Relaxed structures from a DFT study of O at the asymmetric 52.2° grain boundary (3 -4 0)/(2 -11 10) (Σ75) in CsCl-type NiAl

They can include metastable forms and reference structures, such as a clean host or a free molecule. Learned potentials proposed many of the starting structures, and made any amorphous part.

A form of the boundary (Al153Ni153O4), relaxed in r2SCAN:
310
Lattice="8.5913 0 -0.0094 -2.8638 14.3188 -0.0006 -0.1127 -7.1276 30.0131" pbc="T T T"
Al 0 0 0
Al 5.711 0.001 0
Al -0.016 14.31 -0.002
Ni -1.427 12.311 0.12
Ni 1.44 12.294 0.111
Ni 4.29 12.309 0.125
Al 2.874 10.295 0.447
Al 5.723 10.299 0.441
Al 0.002 10.299 0.451
Ni -1.437 8.29 0.834
Ni 1.436 8.283 0.838
Ni 4.3 8.277 0.834
Al -0.004 6.301 1.177
Al 2.86 6.299 1.173
Al 5.732 6.3 1.164
Ni 4.291 4.301 1.521
Ni 7.161 4.299 1.536
Ni 1.423 4.305 1.56
Al -0.004 2.314 1.888
Al 2.857 2.312 1.896
Al 5.728 2.307 1.881
Ni 1.443 0.293 2.036
Ni 7.157 0.295 2.021
Ni 4.285 0.308 2.083
Al 0.012 12.593 2.155
Al 2.849 12.598 2.162
Al 5.737 12.602 2.153
Ni -1.435 10.599 2.393
Ni 1.443 10.564 2.414
Ni 4.299 10.592 2.41
Al -0.018 8.591 2.818
Al 2.876 8.588 2.829
Al 5.736 8.602 2.827
Ni -1.446 6.609 3.183
Ni 1.425 6.621 3.176
Ni 4.311 6.589 3.158
Al -0.011 4.605 3.535
Al 2.864 4.599 3.509
Al 5.722 4.595 3.49
Ni 1.411 2.647 4.003
Ni 4.321 2.609 3.965
Ni 7.126 2.633 3.989
Al 0.002 0.628 4.061
Al 2.862 0.611 4.133
Al 5.716 0.613 4.1
Ni 4.303 12.929 4.11
Ni -1.405 12.906 4.152
Ni 1.408 12.902 4.185
Al -0.008 10.857 4.352
Al 2.906 10.866 4.378
Al 5.737 10.886 4.379
Ni 1.386 8.825 4.83
Ni -1.414 8.875 4.903
Ni 4.34 8.916 4.854
Al 2.923 6.898 5.142
Al -0.054 6.89 5.185
Al 5.704 6.94 5.171
Ni 4.314 4.888 5.437
Ni 7.089 4.934 5.439
Ni 1.466 4.996 5.434
Al 2.857 2.879 5.938
Al -0.024 2.919 6.011
Al -0.012 -1.165 6.079
Al 5.772 -1.224 6.098
Ni 7.189 0.831 6.104
Ni 1.388 0.863 6.118
Al 5.702 2.816 6.142
Ni 1.453 11.077 6.177
Al 2.83 -1.248 6.252
Ni 4.266 0.761 6.267
Ni -1.42 11.094 6.258
Ni 4.359 11.165 6.353
Al 2.841 9.095 6.763
Al 5.704 9.306 6.937
Ni 1.472 7.109 7.031
Al 0.007 9.233 7.09
Ni -1.556 7.307 7.18
Ni 4.3 7.323 7.21
Al 5.686 5.311 7.38
Al 2.967 5.167 7.571
O 2.78 3.343 7.75
O 0.062 3.667 7.722
Al -0.056 5.5 7.67
Ni 7.055 -1.309 8.181
Al 2.741 11.119 8.163
Ni 0.253 11.503 8.225
Al -0.108 0.573 8.261
Al -2.093 12.045 8.262
Al 4.562 -0.747 8.368
Ni 2.253 -0.122 8.361
Ni 6.023 1.269 8.371
Al 3.683 1.893 8.531
Ni 1.302 2.399 8.754
Al 7.351 3.254 8.895
Ni 5.116 3.775 9.079
Ni -0.219 7.786 9.246
Ni 6.821 5.76 9.347
Al 2.089 7.127 9.314
Ni 3.668 9.048 9.281
Ni 4.292 6.199 9.374
Al 5.907 8.084 9.385
Al 0.986 9.79 9.749
Ni -1.502 10.347 9.853
Al 4.67 11.189 9.99
Ni 5.057 -2.352 10.228
Al 2.677 -1.764 10.24
Ni 0.289 -1.06 10.25
Al 6.547 -0.39 10.343
Ni 4.155 0.254 10.495
Al 1.796 0.879 10.537
Ni -0.558 1.594 10.528
Al 5.638 2.156 10.754
Ni 3.284 2.819 10.867
Al 0.933 3.517 10.899
Ni 7.124 4.125 11.128
Al -0.029 6.125 11.091
Al 4.756 4.793 11.178
Ni 2.392 5.467 11.195
Al 3.818 7.499 11.394
Ni 6.165 6.779 11.483
Ni 1.398 8.109 11.482
Al -0.96 8.769 11.574
Ni 5.264 9.445 11.602
Al 2.834 10.148 11.777
Al 0.84 -2.796 12.021
Ni 0.4 10.854 11.956
Ni 7.006 -2.087 12.157
Al 4.634 -1.405 12.343
Ni 2.228 -0.767 12.37
Al -0.118 -0.097 12.443
Ni 6.109 0.56 12.574
Al 3.729 1.213 12.686
Ni 1.383 1.877 12.743
Al -0.995 2.522 12.834
Ni 5.219 3.183 12.972
Al 2.821 3.871 13.021
Ni 0.453 4.569 13.039
Al 6.641 5.202 13.236
Ni 4.244 5.882 13.31
Al 1.864 6.546 13.318
Ni -0.524 7.203 13.399
Al 5.67 7.909 13.551
Ni 3.264 8.559 13.58
Al 0.891 9.221 13.711
Ni -1.501 9.909 13.808
Al 4.695 10.551 13.916
Ni 5.166 -3.095 14.06
Al 2.764 -2.411 14.175
Ni 0.361 -1.766 14.254
Al 6.587 -1.084 14.391
Ni 4.205 -0.415 14.523
Al 1.821 0.233 14.565
Ni -0.549 0.911 14.642
Al 5.65 1.575 14.773
Ni 3.274 2.248 14.854
Al 0.881 2.933 14.888
Ni 7.087 3.592 14.996
Al 4.701 4.25 15.123
Ni 2.308 4.936 15.157
Al -0.068 5.608 15.238
Ni 6.131 6.272 15.369
Al 3.761 6.95 15.446
Ni 1.377 7.599 15.488
Al -1.005 8.267 15.62
Ni 5.221 8.949 15.757
Al 2.818 9.595 15.836
Ni 0.416 10.279 15.951
Al 0.887 -3.368 16.095
Ni 7.083 -2.726 16.204
Al 4.692 -2.037 16.3
Ni 2.318 -1.375 16.431
Al -0.088 -0.726 16.46
Ni 6.107 -0.02 16.612
Al 3.718 0.638 16.693
Ni 1.338 1.301 16.701
Al -1.058 1.982 16.775
Ni 5.13 2.614 16.972
Al 2.761 3.312 16.991
Ni 0.363 4.001 17.039
Al 6.577 4.661 17.178
Ni 4.199 5.306 17.268
Al 1.854 5.97 17.325
Ni -0.526 6.623 17.437
Al 5.7 7.28 17.568
Ni 3.354 7.951 17.642
Al 0.948 8.588 17.669
Ni -1.424 9.271 17.854
Al 4.742 9.98 17.99
Ni 5.182 -3.67 18.055
Al 2.749 -2.965 18.234
Ni 0.318 -2.262 18.409
Al 6.542 -1.585 18.437
Ni 4.184 -0.926 18.53
Ni -0.583 0.404 18.528
Al 1.764 -0.316 18.617
Ni 3.19 1.716 18.816
Al 0.826 2.39 18.833
Al 5.612 1.058 18.92
Ni -1.542 3.058 18.883
Al 4.649 3.666 19.112
Ni 2.298 4.364 19.144
Al -0.056 5.027 19.257
Ni 6.14 5.59 19.484
Al 3.786 6.304 19.475
Ni 1.427 6.93 19.516
Al -0.965 7.574 19.669
Ni 5.294 8.243 19.762
Al 2.905 8.947 19.771
Ni 0.525 9.536 19.783
Al 0.912 -4.006 20.021
Ni 7.084 -3.164 20.158
Al 4.596 -2.607 20.262
Al -0.325 -0.901 20.626
Ni 1.29 0.985 20.637
Ni 1.914 -1.865 20.73
Al 3.493 0.056 20.697
Ni -1.239 1.423 20.664
Ni 5.802 -0.603 20.766
Ni 0.467 3.409 20.932
Al -1.769 3.93 21.116
Ni 4.28 4.784 21.257
Al 1.899 5.291 21.48
Ni -0.441 5.914 21.64
Ni 3.33 7.306 21.65
Al 1.02 7.93 21.643
Al 7.675 -4.862 21.749
Ni 5.329 -4.32 21.786
Al 2.841 -3.936 21.848
Al 5.69 6.61 21.751
Ni -1.472 8.492 21.83
Al 5.638 1.683 22.341
O 5.52 3.516 22.289
O 2.802 3.84 22.261
Al 2.615 2.017 22.44
Al -0.104 1.873 22.631
Ni 1.282 -0.14 22.801
Ni 7.138 -0.123 22.831
Al 5.575 -2.05 22.921
Ni 4.11 0.074 22.98
Al -0.122 -2.123 23.074
Al 2.741 -1.911 23.248
Ni 1.223 -3.981 23.658
Ni 1.316 6.423 23.744
Ni 4.129 -3.894 23.834
Ni 7.002 -3.911 23.754
Al 2.752 8.432 23.759
Al -0.12 4.367 23.869
Ni 4.194 6.32 23.893
Ni -1.607 6.352 23.907
Al 5.594 8.348 23.932
Al -0.189 8.407 23.913
Al 5.606 4.264 24
Al 2.725 4.305 24.073
Ni -1.507 2.25 24.572
Ni 4.116 2.188 24.577
Ni 1.269 2.295 24.574
Al -0.121 0.244 24.84
Al 5.637 0.294 24.826
Al 2.659 0.285 24.869
Ni 6.996 -1.691 25.109
Ni 1.243 -1.733 25.157
Ni 4.196 -1.641 25.181
Al -0.155 -3.703 25.632
Al 2.676 -3.683 25.633
Al 5.59 -3.674 25.659
Ni 4.174 -5.718 25.826
Ni 1.279 -5.746 25.901
Ni 6.987 -5.723 25.859
Al -0.134 6.57 25.911
Al 2.72 6.572 25.878
Ni 4.171 4.536 26.008
Ni -1.544 4.55 26.022
Ni 1.261 4.574 26.046
Al 5.58 6.555 25.95
Al -0.14 2.589 26.521
Al 2.718 2.584 26.503
Al 5.593 2.579 26.476
Ni 4.158 0.563 26.835
Ni 7.028 0.575 26.829
Ni 1.271 0.594 26.853
Al -0.154 -1.419 27.184
Al 2.706 -1.405 27.182
Al 5.6 -1.408 27.193
Ni 1.283 -3.409 27.602
Ni 4.139 -3.381 27.597
Ni 7.017 -3.415 27.618
Al 2.733 -5.415 27.85
Al -0.155 -5.418 27.858
Al 5.57 -5.41 27.856
Ni 1.297 6.876 27.928
Ni -1.575 6.889 27.99
Ni 4.139 6.89 27.975
Al -0.146 4.877 28.13
Al 2.725 4.872 28.116
Al 5.586 4.87 28.123
Ni -1.579 2.884 28.475
Ni 1.291 2.882 28.491
Ni 4.159 2.879 28.451
Al -0.15 0.883 28.847
Al 2.723 0.885 28.839
Al 5.586 0.883 28.834
Ni 1.283 -1.094 29.177
Ni 4.146 -1.099 29.173
Ni 7.019 -1.106 29.177
Al -0.141 -3.116 29.57
Al 2.708 -3.112 29.564
Al 5.58 -3.115 29.56
Ni 1.292 -5.126 29.887
Ni 4.142 -5.111 29.9
Ni 7.009 -5.128 29.891

A form of the boundary (Al153Ni153O4), relaxed in r2SCAN:
310
Lattice="8.5913 0 0.0057 -2.8638 14.3188 0.0082 -0.1966 -6.9013 30.0505" pbc="T T T"
Al 0 0 0
Al 2.876 0 0.004
Ni -1.426 12.307 0.143
Ni 1.437 12.298 0.135
Ni 4.291 12.31 0.147
Al 0.005 10.3 0.491
Al 2.877 10.299 0.487
Al 5.72 10.302 0.471
Ni -1.441 8.293 0.852
Ni 1.441 8.284 0.863
Ni 4.302 8.284 0.854
Al 5.727 6.299 1.145
Al -0.002 6.296 1.162
Al 2.865 6.296 1.155
Ni 1.432 4.294 1.532
Ni 4.291 4.297 1.481
Ni 7.151 4.297 1.5
Al -0.011 2.311 1.861
Al 2.867 2.306 1.87
Al 5.719 2.305 1.863
Ni 1.44 0.304 2.031
Ni 7.149 0.305 2.004
Ni 4.292 0.288 2.062
Al 0.007 12.595 2.175
Al 2.853 12.592 2.175
Al 5.734 12.61 2.173
Ni -1.448 10.618 2.429
Ni 1.45 10.57 2.465
Ni 4.31 10.599 2.465
Al -0.019 8.594 2.829
Al 5.747 8.607 2.848
Al 2.884 8.593 2.853
Ni 1.441 6.614 3.149
Ni 4.316 6.595 3.149
Ni -1.456 6.595 3.155
Al -0.018 4.587 3.493
Al 2.884 4.594 3.487
Al 5.708 4.591 3.467
Ni 1.422 2.622 3.947
Al -0.02 0.613 4.046
Ni 4.322 2.612 3.976
Ni 7.099 2.62 3.969
Al 2.878 0.593 4.1
Al 5.705 0.597 4.092
Ni 4.292 12.925 4.113
Ni -1.42 12.906 4.171
Ni 1.42 12.874 4.189
Al -0.031 10.862 4.384
Al 2.935 10.854 4.441
Al 5.733 10.883 4.456
Ni 1.377 8.841 4.841
Ni -1.386 8.869 4.943
Ni 4.375 8.897 4.878
Al -0.027 6.879 5.117
Al 2.9 6.891 5.142
Al 5.735 6.93 5.172
Ni 4.33 4.923 5.443
Ni 7.086 4.922 5.405
Ni 1.451 4.979 5.372
Al -0.025 2.816 5.921
Al 2.834 2.868 5.901
Ni 1.399 0.787 6.032
Al 5.766 -1.271 6.111
Al -0.039 -1.175 6.095
Ni 7.136 0.783 6.118
Al 5.691 2.825 6.133
Al 2.829 -1.235 6.249
Ni 4.275 0.764 6.238
Ni 1.427 11.074 6.197
Ni -1.413 11.095 6.334
Ni 4.409 11.108 6.557
Al 2.864 9.117 6.729
Al 5.807 9.223 6.974
Ni 1.403 7.108 7.052
Ni -1.366 7.207 7.144
Ni 4.281 7.258 7.153
Al 0.047 9.27 7.183
Al -0.008 5.2 7.404
Al 5.709 5.339 7.433
O -0.005 3.398 7.626
Al 2.876 5.136 7.646
O 2.794 3.333 7.654
Ni 7.02 -1.194 8.185
Al 2.654 11.131 8.235
Ni 0.223 11.61 8.237
Al -0.066 0.717 8.261
Al -2.131 12.137 8.318
Al 4.537 -0.669 8.354
Ni 2.213 -0.115 8.374
Ni 5.967 1.328 8.396
Al 3.535 1.96 8.531
Al 7.369 3.256 8.911
Ni 4.211 9.318 8.861
Ni 5.104 3.797 9.084
Al 2.343 7.863 9.148
Ni -1.483 5.708 9.315
Ni 1.188 5.827 9.316
Al 5.993 7.824 9.278
Ni -0.14 7.896 9.307
Ni 4.19 6.226 9.388
Ni -1.758 10.075 9.437
Al 0.724 10.032 9.894
Al 4.625 11.38 10.009
Ni 4.966 -2.219 10.256
Al 2.606 -1.655 10.255
Ni 0.247 -0.852 10.255
Al 6.491 -0.283 10.352
Ni 4.086 0.376 10.464
Al 1.737 1.056 10.476
Ni -0.609 1.678 10.636
Al 5.61 2.243 10.779
Al 0.927 3.703 10.822
Ni 3.28 2.924 10.907
Ni 7.12 4.172 11.164
Al 4.777 4.877 11.187
Ni 2.449 5.597 11.284
Al -0.078 6.259 11.28
Al 3.826 7.631 11.388
Ni 6.15 6.859 11.478
Ni 1.379 8.241 11.493
Al -1.042 8.932 11.56
Ni 5.197 9.615 11.625
Al 2.775 10.291 11.791
Al 0.811 -2.67 12.013
Ni 0.383 11.045 12.081
Ni 6.983 -1.971 12.169
Al 4.619 -1.258 12.373
Ni 2.204 -0.639 12.369
Al -0.129 0.016 12.491
Ni 6.111 0.677 12.588
Al 3.707 1.323 12.702
Ni 1.369 2.022 12.702
Al -1.008 2.629 12.895
Ni 5.193 3.285 12.989
Al 2.81 3.995 13.051
Ni 0.442 4.645 13.093
Al 6.63 5.31 13.248
Ni 4.233 6.013 13.312
Al 1.845 6.67 13.355
Ni -0.548 7.359 13.422
Al 5.655 8.05 13.538
Ni 3.256 8.686 13.558
Al 0.878 9.341 13.726
Ni -1.502 10.059 13.822
Al 4.681 10.681 13.927
Ni 5.147 -2.96 14.096
Al 2.739 -2.251 14.233
Ni 0.345 -1.639 14.302
Al 6.577 -0.965 14.414
Ni 4.196 -0.278 14.547
Al 1.809 0.37 14.584
Ni -0.552 1.019 14.71
Al 5.642 1.696 14.8
Ni 3.27 2.382 14.863
Al 0.872 3.04 14.918
Ni -1.52 3.719 15.028
Al 4.678 4.399 15.138
Ni 2.28 5.057 15.193
Al -0.091 5.742 15.255
Ni 6.103 6.42 15.346
Al 3.742 7.069 15.472
Ni 1.354 7.717 15.509
Al -1.027 8.404 15.641
Ni 5.205 9.077 15.754
Al 2.812 9.689 15.822
Ni 0.404 10.398 15.959
Al 0.87 -3.243 16.129
Ni 7.052 -2.621 16.234
Al 4.673 -1.902 16.33
Ni 2.294 -1.247 16.498
Al -0.105 -0.611 16.518
Ni 6.099 0.079 16.634
Al 3.706 0.768 16.701
Ni 1.318 1.426 16.743
Al -1.08 2.129 16.808
Ni 5.109 2.793 16.963
Al 2.741 3.444 17.004
Ni 0.357 4.153 17.067
Al 6.559 4.81 17.161
Ni 4.182 5.417 17.354
Al 1.844 6.115 17.353
Ni -0.56 6.761 17.468
Al 5.68 7.422 17.564
Ni 3.347 8.077 17.687
Al 0.932 8.696 17.683
Ni -1.432 9.409 17.887
Ni 5.168 -3.606 17.974
Al 4.74 10.108 18.042
Al 2.775 -2.852 18.264
Ni 0.353 -2.176 18.43
Al 6.593 -1.493 18.495
Ni 4.172 -0.802 18.562
Ni -0.599 0.58 18.578
Al 1.725 -0.192 18.668
Al 5.629 1.18 18.776
Ni 3.102 1.842 18.771
Al 0.774 2.561 18.868
Ni -1.569 3.266 18.892
Ni 2.271 4.514 19.148
Al 4.623 3.736 19.234
Al -0.059 5.195 19.276
Ni 6.159 5.76 19.42
Al 3.814 6.383 19.58
Ni 1.465 7.063 19.591
Al -0.941 7.721 19.703
Ni 5.304 8.29 19.801
Al 2.944 9.094 19.8
Ni 0.584 9.657 19.8
Al 0.925 -3.941 20.046
Al 4.826 -2.593 20.162
Ni 7.309 -2.636 20.619
Ni 5.691 -0.457 20.748
Ni 1.361 1.212 20.668
Ni 4.363 1.611 20.739
Ni 7.034 1.73 20.74
Al -0.443 -0.385 20.777
Al 3.208 -0.425 20.907
Ni 0.446 3.642 20.971
Al -1.818 4.183 21.145
Ni 1.34 -1.879 21.194
Al 2.016 5.479 21.524
Al 7.682 -4.698 21.738
Ni -0.417 6.111 21.659
Ni 3.338 7.554 21.682
Al 1.014 8.107 21.702
Ni 5.328 -4.172 21.819
Al 2.897 -3.693 21.821
Al 5.616 6.721 21.795
Ni -1.47 8.633 21.871
Al 2.675 2.303 22.41
O 5.556 4.041 22.43
O 2.757 4.106 22.401
Al -0.158 2.1 22.623
Al 5.559 2.239 22.652
Al 5.504 -1.831 22.873
Ni 1.27 0.18 22.903
Ni 6.917 0.232 22.911
Ni 4.148 0.331 23.004
Al -0.256 -1.784 23.082
Al 2.687 -1.678 23.326
Ni 1.141 -3.67 23.499
Ni 6.963 -3.656 23.721
Ni 1.276 6.675 23.818
Al 2.722 8.674 23.806
Ni 4.123 -3.636 23.858
Al -0.14 4.614 23.922
Ni -1.585 6.655 23.938
Al -0.215 8.709 23.944
Ni 4.152 6.651 24.023
Al 5.589 8.613 23.96
Al 5.575 4.623 24.134
Al 2.717 4.571 24.154
Ni 1.221 2.516 24.612
Ni -1.536 2.516 24.65
Ni 4.1 2.46 24.684
Al -0.184 0.508 24.884
Al 2.651 0.548 24.913
Al 5.578 0.56 24.939
Ni 6.937 -1.431 25.112
Ni 1.175 -1.458 25.177
Ni 4.174 -1.402 25.215
Al -0.183 -3.445 25.599
Al 2.616 -3.415 25.615
Al 5.581 -3.423 25.672
Ni 1.259 -5.486 25.942
Ni 6.971 -5.467 25.884
Ni 4.13 -5.435 25.866
Al -0.154 6.841 25.964
Al 2.673 6.846 25.955
Al 5.571 6.826 26.01
Ni -1.549 4.819 26.087
Ni 1.229 4.827 26.08
Ni 4.128 4.817 26.109
Al -0.158 2.847 26.589
Al 2.667 2.845 26.569
Al 5.569 2.852 26.562
Ni 1.235 0.844 26.907
Ni 4.11 0.825 26.906
Ni 7.007 0.843 26.9
Al -0.197 -1.169 27.207
Al 2.666 -1.154 27.203
Al 5.57 -1.155 27.227
Ni 1.241 -3.16 27.59
Ni 6.999 -3.179 27.626
Ni 4.101 -3.131 27.59
Al -0.183 -5.171 27.883
Al 2.698 -5.153 27.881
Al 5.544 -5.157 27.881
Ni 4.111 7.135 28.024
Ni 1.259 7.15 27.993
Ni -1.598 7.134 28.052
Al -0.168 5.134 28.192
Al 2.683 5.132 28.185
Al 5.561 5.128 28.195
Ni 4.119 3.145 28.524
Ni -1.6 3.141 28.555
Ni 1.26 3.142 28.575
Al -0.176 1.14 28.911
Al 2.685 1.143 28.901
Al 5.553 1.142 28.894
Ni 6.991 -0.854 29.203
Ni 1.249 -0.845 29.201
Ni 4.11 -0.846 29.192
Al -0.17 -2.863 29.585
Al 2.674 -2.86 29.568
Al 5.546 -2.861 29.564
Ni 1.259 -4.871 29.909
Ni 4.113 -4.859 29.921
Ni 6.977 -4.868 29.913
Al 5.538 -6.88 30.043
